Relaxed crystal structures

CdIBr (R3m), relaxed in r2SCAN+D4:
{"group": "R3m", "cell": {"a": 4.145, "c": 39.865}, "sites": [["Cd", "3a", 0, 0, 0], ["Cd", "3a", 0, 0, 0.5003], ["I", "3a", 0, 0, 0.123], ["I", "3a", 0, 0, 0.2894], ["Br", "3a", 0, 0, 0.7047], ["Br", "3a", 0, 0, 0.8716]]}

Cd2As3I (C2/c), relaxed in r2SCAN+D4:
{"group": "C2/c", "cell": {"a": 8.479, "b": 9.634, "c": 8.001, "beta": 100.66}, "sites": [["Cd", "8f", 0.2444, 0.1445, 0.2898], ["As", "8f", 0.1238, 0.0474, 0.9694], ["As", "4e", 0, 0.7903, 0.25], ["I", "4e", 0, 0.3731, 0.25]]}

CdTiI6 (R3), relaxed in r2SCAN+D4:
{"group": "R3", "cell": {"a": 7.23, "c": 20.163}, "sites": [["Ti", "3a", 0, 0, 0], ["Cd", "3a", 0, 0, 0.329], ["I", "9b", 0.3042, -0.0095, 0.0798], ["I", "9b", 0.9997, 0.6919, 0.9178]]}

TaI4Br (C2/m), relaxed in r2SCAN+D4:
{"group": "C2/m", "cell": {"a": 7.092, "b": 19.901, "c": 6.637, "beta": 88.2}, "sites": [["Ta", "4g", 0, 0.1057, 0], ["Br", "4i", 0.1376, 0, 0.2075], ["I", "8j", 0.1658, 0.1901, 0.246], ["I", "8j", 0.6873, 0.0965, 0.2434]]}

NbI2Br3 (C2/m), relaxed in r2SCAN+D4:
{"group": "C2/m", "cell": {"a": 6.534, "b": 20.391, "c": 6.368, "beta": 85.83}, "sites": [["Nb", "4g", 0, 0.1023, 0], ["Br", "4i", 0.1674, 0, 0.203], ["I", "8j", 0.1944, 0.1861, 0.2347], ["Br", "8j", 0.7041, 0.0904, 0.2639]]}

NbI3Br2 (P-1), relaxed in r2SCAN+D4:
{"group": "P-1", "cell": {"a": 6.863, "b": 10.633, "c": 6.486, "alpha": 89.84, "beta": 87.56, "gamma": 110.22}, "sites": [["Nb", "2i", 0.0998, 0.2101, 0.0033], ["Br", "2i", 0.1465, -0.0005, 0.2115], ["I", "2i", 0.36, 0.3789, 0.251], ["I", "2i", 0.0085, 0.3795, 0.7581], ["I", "2i", 0.7648, 0.1765, 0.2626], ["Br", "2i", 0.3897, 0.1991, 0.7673]]}

TiI3Br (Pc), relaxed in r2SCAN+D4:
{"group": "Pc", "cell": {"a": 6.963, "b": 8.349, "c": 6.648, "beta": 106.46}, "sites": [["Ti", "2a", 0, 0.1512, 0.25], ["Br", "2a", 0.2057, 0.0925, -0.0009], ["I", "2a", 0.7642, 0.8873, 0.015], ["I", "2a", 0.2542, 0.3537, 0.4717], ["I", "2a", 0.7503, 0.3557, 1.0263]]}

NbI3Br2 (C2/m), relaxed in r2SCAN+D4:
{"group": "C2/m", "cell": {"a": 6.578, "b": 20.967, "c": 6.464, "beta": 84.11}, "sites": [["Nb", "4g", 0, 0.1068, 0], ["I", "4i", 0.185, 0, 0.208], ["I", "8j", 0.1968, 0.187, 0.2278], ["Br", "8j", 0.7069, 0.0953, 0.2723]]}
